Relaxed structures from a DFT study of interstitial La at the Frank partial of interstitial type in Si (Fd-3m)

They can include metastable forms and reference structures, such as a clean host or a free molecule. Learned potentials proposed many of the starting structures, and made any amorphous part.

The defect in the dipole's cell (LaSi624, net moment 1 μB), relaxed in r2SCAN:
625
Lattice="20.0514 -20.3168 -0.0005 20.2121 20.3168 -0.0013 0 0 15.3992" pbc="T T T"
Si 25.365 -12.391 0.019
Si 25.381 -10.045 0.05
Si 18.652 -9.746 0.026
Si 14.115 -9.135 0.019
Si 20.901 -9.006 0.039
La 30.914 -1.177 0.017
Si 29.904 4.343 0.033
Si 23.338 5.903 0.049
Si 29.947 6.688 0.003
Si 25.574 6.773 0.021
Si 18.806 9.019 0.03
Si 21.056 9.766 0.011
Si 14.331 10.044 0.046
Si 14.348 12.384 0.01
Si 27.671 -9.519 0.087
Si 27.669 -7.129 0.091
Si 14.132 -6.749 0.051
Si 20.922 -6.656 0.069
Si 29.952 -6.577 0.096
Si 23.202 -5.974 0.079
Si 16.367 -5.887 0.068
Si 29.898 -4.162 0.116
Si 23.236 -3.598 0.106
Si 16.379 -3.51 0.113
Si 25.527 -2.894 0.12
Si 11.799 -2.804 0.121
Si 18.655 -2.736 0.114
Si 21.04 2.747 0.105
Si 27.91 2.877 0.083
Si 23.319 3.521 0.087
Si 16.454 3.602 0.125
Si 16.501 5.976 0.087
Si 9.779 6.556 0.124
Si 18.78 6.668 0.065
Si 12.044 7.136 0.107
Si 12.045 9.517 0.085
Si 25.545 -0.477 0.195
Si 18.706 -0.366 0.174
Si 20.978 0.375 0.161
Si 14.167 2.894 0.158
Si 9.758 4.161 0.173
Si 27.806 0.358 0.269
Si 14.173 0.476 0.271
Si 11.912 -0.292 0.425
Si 31.644 1.645 1.389
Si 8.298 -1.339 1.481
Si 6.01 -1.139 1.61
Si 5.949 1.122 1.669
Si 33.856 1.188 1.7
Si 22.086 18.343 1.744
Si 19.808 -19.15 1.802
Si 6.393 -4.771 1.847
Si 8.508 -3.634 1.848
Si 35.893 -1.925 1.823
Si 33.786 -1.076 1.778
Si 3.84 1.952 1.758
Si 37.896 1.996 1.815
Si 22.137 16.002 1.842
Si 19.938 19.154 1.767
Si 24.119 -16.065 1.882
Si 17.583 -15.98 1.874
Si 19.774 -15.194 1.879
Si 26.444 -13.256 1.943
Si 13.1 -13.139 1.896
Si 19.764 -12.863 1.915
Si 15.282 -12.191 1.912
Si 21.998 -12.14 1.927
Si 15.278 -9.84 1.94
Si 10.804 -9.542 1.914
Si 10.86 -7.173 1.901
Si 33.353 -4.82 1.943
Si 35.623 -4.228 1.865
Si 31.203 3.851 1.901
Si 6.363 4.736 1.903
Si 33.35 4.864 1.875
Si 28.807 7.281 1.937
Si 22.206 9.026 1.938
Si 28.881 9.64 1.921
Si 24.437 9.879 1.92
Si 17.712 12.155 1.913
Si 24.444 12.239 1.887
Si 19.948 12.879 1.896
Si 26.625 13.22 1.873
Si 19.941 15.21 1.858
Si 28.743 -10.448 2.017
Si 22.015 -9.805 1.96
Si 24.291 -9.182 1.977
Si 17.507 -9.001 1.954
Si 31.017 -7.507 2.025
Si 24.311 -6.819 2.001
Si 17.52 -6.642 1.988
Si 26.595 -6.206 2.021
Si 12.976 -6.011 1.979
Si 19.783 -5.877 1.998
Si 26.605 -3.799 2.042
Si 12.967 -3.581 2.038
Si 19.812 -3.515 2.031
Si 22.1 -2.788 2.037
Si 15.225 -2.728 2.044
Si 24.474 2.748 2.021
Si 19.886 3.528 2.027
Si 26.726 3.62 2.008
Si 19.923 5.892 1.991
Si 26.72 6.056 1.964
Si 13.112 6.203 2.035
Si 22.187 6.663 1.972
Si 15.393 6.82 2.009
Si 8.696 7.49 2.034
Si 15.419 9.181 1.975
Si 17.692 9.818 1.952
Si 10.958 10.43 2.012
Si 13.279 13.189 1.97
Si 28.88 -3.152 2.099
Si 22.139 -0.413 2.078
Si 17.567 0.423 2.104
Si 24.415 0.351 2.106
Si 17.599 2.798 2.051
Si 10.791 3.154 2.132
Si 13.07 3.798 2.073
Si 15.303 -0.336 2.167
Si 28.793 -0.674 2.305
Si 10.87 0.719 2.425
Si 30.879 0.188 3.135
Si 8.821 -0.068 3.344
Si 5.035 -1.933 3.559
Si 32.469 -1.559 3.597
Si 7.144 1.593 3.591
Si 20.791 -18.343 3.736
Si 2.879 -1.165 3.665
Si 36.91 -1.139 3.737
Si 2.868 1.148 3.699
Si 36.886 1.174 3.719
Si 34.75 1.965 3.67
Si 18.978 18.342 3.72
Si 20.841 -15.999 3.801
Si 23.055 -15.263 3.812
Si 16.483 -15.209 3.801
Si 16.436 -12.887 3.833
Si 23.082 -12.95 3.85
Si 18.651 -12.089 3.843
Si 11.954 -10.206 3.836
Si 9.711 -6.528 3.817
Si 5.191 -4.223 3.767
Si 9.732 -4.143 3.799
Si 32.24 -3.868 3.802
Si 7.444 3.877 3.825
Si 29.952 4.223 3.844
Si 34.526 4.256 3.793
Si 29.979 6.605 3.829
Si 32.119 7.751 3.822
Si 27.735 10.273 3.845
Si 21.061 12.107 3.825
Si 27.79 12.63 3.814
Si 23.275 12.913 3.81
Si 16.629 12.958 3.841
Si 23.234 15.236 3.772
Si 16.646 15.275 3.793
Si 18.869 16.002 3.785
Si 25.361 -12.396 3.87
Si 25.374 -10.053 3.9
Si 18.65 -9.749 3.875
Si 27.659 -9.528 3.937
Si 14.113 -9.143 3.868
Si 20.9 -9.008 3.888
Si 27.653 -7.147 3.944
Si 14.132 -6.754 3.9
Si 20.922 -6.657 3.918
Si 29.916 -6.57 3.95
Si 23.202 -5.973 3.93
Si 16.366 -5.889 3.916
Si 27.897 2.859 3.944
Si 23.315 3.527 3.941
Si 23.333 5.908 3.903
Si 16.502 5.976 3.936
Si 18.78 6.668 3.914
Si 25.563 6.786 3.887
Si 18.807 9.019 3.879
Si 25.588 9.18 3.854
Si 12.045 9.514 3.936
Si 21.058 9.766 3.861
Si 14.335 10.026 3.909
Si 14.362 12.361 3.888
Si 29.932 -4.171 3.985
Si 23.236 -3.598 3.959
Si 16.379 -3.512 3.96
Si 25.523 -2.891 3.98
Si 11.798 -2.803 3.973
Si 18.656 -2.737 3.959
Si 18.711 -0.367 4.014
Si 20.988 0.376 3.996
Si 21.038 2.748 3.954
Si 14.166 2.894 4.006
Si 16.453 3.602 3.973
Si 9.757 4.159 4.024
Si 9.779 6.555 3.974
Si 12.043 7.134 3.956
Si 25.534 -0.47 4.06
Si 14.169 0.476 4.117
Si 27.796 0.342 4.201
Si 11.912 -0.292 4.272
Si 8.298 -1.338 5.333
Si 31.409 1.401 5.253
Si 6.01 -1.138 5.463
Si 33.713 -1.103 5.524
Si 5.955 1.123 5.532
Si 33.683 1.158 5.509
Si 35.828 -1.945 5.607
Si 3.846 1.952 5.629
Si 22.105 18.344 5.612
Si 19.963 19.157 5.643
Si 19.763 -19.148 5.652
Si 24.119 -16.065 5.735
Si 17.569 -15.982 5.723
Si 19.763 -15.199 5.729
Si 13.076 -13.186 5.742
Si 10.863 -7.185 5.75
Si 6.392 -4.767 5.707
Si 33.33 -4.724 5.737
Si 35.628 -4.247 5.717
Si 8.508 -3.632 5.702
Si 37.835 1.993 5.661
Si 31.19 3.677 5.726
Si 33.308 4.804 5.719
Si 24.441 12.243 5.742
Si 26.623 13.224 5.737
Si 19.944 15.209 5.713
Si 22.139 16.001 5.695
Si 26.443 -13.257 5.794
Si 19.755 -12.868 5.764
Si 15.26 -12.216 5.758
Si 21.99 -12.146 5.777
Si 15.267 -9.859 5.788
Si 22.008 -9.812 5.81
Si 10.806 -9.558 5.761
Si 24.284 -9.19 5.826
Si 17.497 -9.013 5.803
Si 17.513 -6.652 5.836
Si 12.976 -6.016 5.829
Si 19.775 -5.884 5.846
Si 6.363 4.735 5.754
Si 19.921 5.892 5.842
Si 26.722 6.045 5.813
Si 22.184 6.665 5.826
Si 28.831 7.229 5.766
Si 22.205 9.028 5.791
Si 15.423 9.171 5.832
Si 28.893 9.602 5.759
Si 17.694 9.814 5.804
Si 24.433 9.885 5.777
Si 17.717 12.151 5.768
Si 19.952 12.877 5.75
Si 13.253 13.259 5.78
Si 28.742 -10.45 5.865
Si 31.004 -7.508 5.859
Si 24.301 -6.828 5.852
Si 26.581 -6.214 5.87
Si 26.61 -3.808 5.893
Si 12.968 -3.585 5.886
Si 19.802 -3.522 5.879
Si 28.886 -3.161 5.931
Si 22.086 -2.794 5.885
Si 15.225 -2.73 5.892
Si 22.116 -0.418 5.924
Si 17.559 0.422 5.942
Si 24.465 2.742 5.872
Si 17.596 2.796 5.898
Si 19.882 3.529 5.875
Si 26.72 3.609 5.87
Si 13.071 3.796 5.923
Si 13.113 6.201 5.885
Si 15.395 6.813 5.863
Si 8.696 7.489 5.883
Si 10.959 10.431 5.859
Si 15.298 -0.337 6.011
Si 24.382 0.345 5.955
Si 10.793 3.153 5.983
Si 28.814 -0.717 6.182
Si 10.879 0.718 6.274
Si 30.849 0.095 7.109
Si 8.834 -0.072 7.194
Si 5.043 -1.926 7.416
Si 32.511 -1.578 7.439
Si 7.167 1.593 7.441
Si 2.889 -1.16 7.526
Si 36.813 -1.142 7.54
Si 36.772 1.173 7.547
Si 34.608 1.939 7.5
Si 20.742 -18.346 7.591
Si 16.46 -15.221 7.647
Si 5.187 -4.214 7.619
Si 9.735 -4.149 7.647
Si 2.833 1.152 7.552
Si 34.502 4.237 7.637
Si 23.233 15.238 7.626
Si 16.644 15.272 7.648
Si 18.86 16.01 7.63
Si 18.907 18.355 7.551
Si 20.828 -16.003 7.652
Si 23.046 -15.268 7.662
Si 23.075 -12.956 7.699
Si 16.42 -12.899 7.681
Si 25.355 -12.403 7.719
Si 18.636 -12.1 7.691
Si 11.952 -10.225 7.685
Si 25.368 -10.062 7.748
Si 18.64 -9.76 7.724
Si 14.108 -9.155 7.717
Si 20.889 -9.018 7.737
Si 14.129 -6.763 7.749
Si 9.713 -6.537 7.665
Si 32.236 -3.872 7.653
Si 7.448 3.879 7.675
Si 29.952 4.162 7.679
Si 29.988 6.553 7.673
Si 25.571 6.781 7.738
Si 32.114 7.727 7.671
Si 18.807 9.017 7.731
Si 25.593 9.173 7.702
Si 21.056 9.765 7.714
Si 14.327 10.05 7.743
Si 27.754 10.236 7.692
Si 21.062 12.107 7.679
Si 14.341 12.396 7.704
Si 27.8 12.604 7.663
Si 23.274 12.916 7.664
Si 16.62 12.957 7.686
Si 27.653 -9.537 7.784
Si 27.646 -7.159 7.789
Si 20.909 -6.668 7.768
Si 29.912 -6.582 7.79
Si 23.186 -5.987 7.778
Si 16.362 -5.896 7.765
Si 29.922 -4.192 7.813
Si 23.218 -3.612 7.805
Si 16.374 -3.517 7.81
Si 25.499 -2.908 7.819
Si 11.801 -2.805 7.822
Si 18.648 -2.741 7.808
Si 20.947 0.375 7.83
Si 21.03 2.747 7.801
Si 27.875 2.823 7.806
Si 23.309 3.525 7.791
Si 16.455 3.596 7.824
Si 23.336 5.906 7.753
Si 16.504 5.968 7.787
Si 9.781 6.556 7.823
Si 18.78 6.666 7.766
Si 12.045 7.135 7.805
Si 12.044 9.515 7.782
Si 25.476 -0.486 7.904
Si 18.685 -0.37 7.856
Si 14.167 2.893 7.857
Si 9.76 4.162 7.873
Si 27.724 0.293 8.004
Si 14.176 0.475 7.97
Si 11.918 -0.293 8.124
Si 8.308 -1.34 9.183
Si 31.308 1.332 9.167
Si 6.022 -1.137 9.315
Si 33.706 -1.116 9.382
Si 5.965 1.123 9.37
Si 33.594 1.144 9.402
Si 22.073 18.349 9.448
Si 19.688 -19.147 9.502
Si 6.394 -4.768 9.549
Si 8.511 -3.634 9.549
Si 35.822 -1.942 9.467
Si 3.858 1.953 9.459
Si 37.734 1.98 9.51
Si 22.131 16.007 9.542
Si 19.919 19.157 9.475
Si 24.12 -16.064 9.583
Si 17.543 -15.994 9.57
Si 19.743 -15.209 9.578
Si 26.443 -13.257 9.643
Si 13.07 -13.203 9.596
Si 19.741 -12.879 9.613
Si 15.252 -12.226 9.609
Si 21.978 -12.158 9.626
Si 15.263 -9.868 9.639
Si 10.807 -9.568 9.609
Si 10.863 -7.192 9.598
Si 33.334 -4.741 9.571
Si 35.627 -4.246 9.57
Si 31.185 3.629 9.581
Si 6.364 4.735 9.603
Si 33.295 4.783 9.569
Si 28.86 7.175 9.631
Si 22.206 9.025 9.641
Si 28.907 9.563 9.616
Si 24.434 9.881 9.623
Si 17.711 12.155 9.615
Si 24.443 12.24 9.59
Si 19.946 12.883 9.597
Si 13.253 13.248 9.625
Si 26.623 13.223 9.574
Si 19.937 15.216 9.561
Si 28.741 -10.451 9.714
Si 21.995 -9.825 9.659
Si 24.27 -9.208 9.674
Si 17.492 -9.02 9.653
Si 31.003 -7.513 9.701
Si 24.28 -6.852 9.699
Si 17.508 -6.658 9.687
Si 26.556 -6.247 9.714
Si 12.976 -6.02 9.677
Si 19.768 -5.892 9.696
Si 26.567 -3.856 9.729
Si 12.969 -3.587 9.736
Si 19.793 -3.529 9.729
Si 28.833 -3.228 9.746
Si 22.074 -2.802 9.732
Si 15.226 -2.731 9.743
Si 24.458 2.738 9.717
Si 19.883 3.526 9.727
Si 26.723 3.603 9.735
Si 19.922 5.89 9.693
Si 26.729 6.031 9.661
Si 13.113 6.203 9.734
Si 22.185 6.662 9.675
Si 15.395 6.817 9.705
Si 8.696 7.489 9.732
Si 15.42 9.177 9.666
Si 17.692 9.818 9.652
Si 10.958 10.428 9.707
Si 22.05 -0.424 9.755
Si 24.28 0.344 9.758
Si 17.568 0.42 9.803
Si 17.597 2.795 9.752
Si 10.794 3.155 9.832
Si 13.073 3.798 9.773
Si 28.688 -0.812 9.945
Si 15.304 -0.338 9.867
Si 10.88 0.72 10.124
Si 30.69 -0.078 10.911
Si 8.834 -0.069 11.044
Si 5.032 -1.93 11.256
Si 32.438 -1.615 11.255
Si 7.161 1.594 11.29
Si 20.765 -18.345 11.395
Si 2.875 -1.163 11.361
Si 36.816 -1.135 11.389
Si 2.85 1.15 11.375
Si 36.685 1.177 11.426
Si 34.481 1.925 11.421
Si 18.908 18.359 11.406
Si 20.829 -16.004 11.494
Si 23.046 -15.267 11.509
Si 16.445 -15.236 11.503
Si 23.075 -12.955 11.546
Si 16.412 -12.908 11.532
Si 18.63 -12.108 11.541
Si 11.956 -10.221 11.534
Si 9.713 -6.534 11.51
Si 5.187 -4.219 11.463
Si 9.735 -4.148 11.495
Si 32.231 -3.912 11.488
Si 7.447 3.88 11.525
Si 34.474 4.232 11.505
Si 32.122 7.733 11.527
Si 25.592 9.171 11.55
Si 27.746 10.252 11.52
Si 21.058 12.108 11.524
Si 14.355 12.37 11.536
Si 27.796 12.614 11.5
Si 23.272 12.916 11.509
Si 16.623 12.966 11.535
Si 23.231 15.239 11.471
Si 16.639 15.284 11.506
Si 18.856 16.014 11.478
Si 25.355 -12.403 11.568
Si 25.366 -10.062 11.598
Si 18.635 -9.766 11.575
Si 27.652 -9.539 11.635
Si 14.112 -9.149 11.567
Si 20.884 -9.026 11.587
Si 27.641 -7.162 11.636
Si 14.132 -6.759 11.599
Si 20.901 -6.678 11.619
Si 29.907 -6.595 11.634
Si 23.176 -6.003 11.628
Si 16.364 -5.893 11.616
Si 29.918 -4.208 11.634
Si 23.311 3.521 11.639
Si 30.007 4.065 11.578
Si 23.337 5.902 11.601
Si 16.501 5.976 11.635
Si 30.027 6.497 11.551
Si 18.78 6.667 11.615
Si 25.57 6.778 11.578
Si 18.806 9.019 11.58
Si 12.045 9.517 11.632
Si 21.055 9.766 11.561
Si 14.333 10.033 11.586
Si 23.2 -3.635 11.656
Si 16.377 -3.515 11.661
Si 25.474 -2.939 11.658
Si 11.801 -2.805 11.671
Si 18.653 -2.74 11.662
Si 25.311 -0.536 11.683
Si 18.702 -0.369 11.722
Si 27.483 0.261 11.681
Si 20.972 0.374 11.706
Si 21.034 2.745 11.655
Si 27.903 2.728 11.651
Si 14.168 2.894 11.707
Si 16.454 3.602 11.675
Si 9.76 4.162 11.723
Si 9.78 6.557 11.673
Si 12.044 7.136 11.656
Si 14.176 0.475 11.821
Si 11.916 -0.292 11.974
Si 29.992 0.876 12.938
Si 8.299 -1.34 13.029
Si 6.011 -1.138 13.157
Si 33.571 -1.119 13.223
Si 5.954 1.123 13.216
Si 19.756 -19.147 13.31
Si 35.743 -1.906 13.299
Si 3.844 1.953 13.302
Si 37.824 1.985 13.297
Si 22.081 18.345 13.297
Si 19.932 19.157 13.321
Si 24.118 -16.065 13.43
Si 17.562 -15.99 13.416
Si 19.758 -15.202 13.424
Si 10.863 -7.183 13.445
Si 6.393 -4.77 13.396
Si 33.331 -4.806 13.39
Si 35.599 -4.216 13.425
Si 8.509 -3.635 13.397
Si 28.834 7.226 13.435
Si 28.895 9.599 13.44
Si 24.442 12.241 13.437
Si 19.945 12.882 13.445
Si 26.624 13.221 13.42
Si 19.938 15.214 13.404
Si 22.133 16.003 13.39
Si 26.443 -13.257 13.493
Si 13.102 -13.119 13.461
Si 19.753 -12.871 13.46
Si 15.283 -12.186 13.467
Si 21.988 -12.148 13.475
Si 15.278 -9.837 13.491
Si 22.006 -9.814 13.509
Si 10.807 -9.556 13.452
Si 24.283 -9.192 13.525
Si 17.505 -9.002 13.504
Si 31.01 -7.511 13.544
Si 17.516 -6.645 13.538
Si 12.977 -6.015 13.526
Si 19.776 -5.882 13.549
Si 33.68 1.129 13.458
Si 26.73 3.583 13.536
Si 6.362 4.735 13.453
Si 33.353 4.893 13.452
Si 19.923 5.891 13.542
Si 26.733 6.026 13.496
Si 22.186 6.663 13.522
Si 22.206 9.026 13.488
Si 15.419 9.182 13.521
Si 17.692 9.818 13.501
Si 24.434 9.882 13.47
Si 17.709 12.155 13.463
Si 13.267 13.199 13.456
Si 28.741 -10.45 13.564
Si 24.299 -6.831 13.55
Si 26.584 -6.219 13.564
Si 26.593 -3.816 13.585
Si 12.969 -3.584 13.586
Si 19.802 -3.52 13.583
Si 28.88 -3.2 13.57
Si 22.086 -2.796 13.587
Si 15.226 -2.729 13.594
Si 28.492 -0.713 13.615
Si 22.107 -0.42 13.642
Si 24.47 2.733 13.564
Si 17.598 2.798 13.602
Si 19.885 3.527 13.578
Si 13.072 3.798 13.623
Si 31.24 3.844 13.586
Si 13.112 6.204 13.584
Si 15.394 6.82 13.558
Si 8.695 7.489 13.583
Si 10.956 10.427 13.562
Si 15.304 -0.336 13.719
Si 24.367 0.336 13.659
Si 17.568 0.423 13.656
Si 10.793 3.154 13.682
Si 10.875 0.719 13.974
Si 31.628 1.683 14.323
Si 8.825 -0.07 14.891
Si 5.036 -1.93 15.105
Si 7.152 1.593 15.138
Si 20.761 -18.342 15.25
Si 33.7 -2.309 15.216
Si 2.88 -1.162 15.21
Si 36.813 -1.148 15.233
Si 2.845 1.152 15.227
Si 34.871 1.972 15.224
Si 18.908 18.347 15.244
Si 20.836 -15.999 15.344
Si 5.188 -4.22 15.312
Si 9.732 -4.146 15.345
Si 36.974 1.16 15.27
Si 34.544 4.257 15.347
Si 27.796 12.613 15.35
Si 23.232 15.236 15.32
Si 16.636 15.286 15.341
Si 18.861 16.006 15.328
Si 23.053 -15.262 15.359
Si 16.493 -15.203 15.355
Si 16.444 -12.881 15.384
Si 23.083 -12.947 15.397
Si 18.656 -12.087 15.392
Si 11.952 -10.188 15.389
Si 9.712 -6.533 15.36
Si 32.294 -4.084 15.384
Si 7.445 3.878 15.374
Si 32.116 7.777 15.382
Si 25.595 9.169 15.395
Si 27.748 10.25 15.371
Si 21.06 12.108 15.373
Si 23.274 12.914 15.359
Si 16.621 12.967 15.385
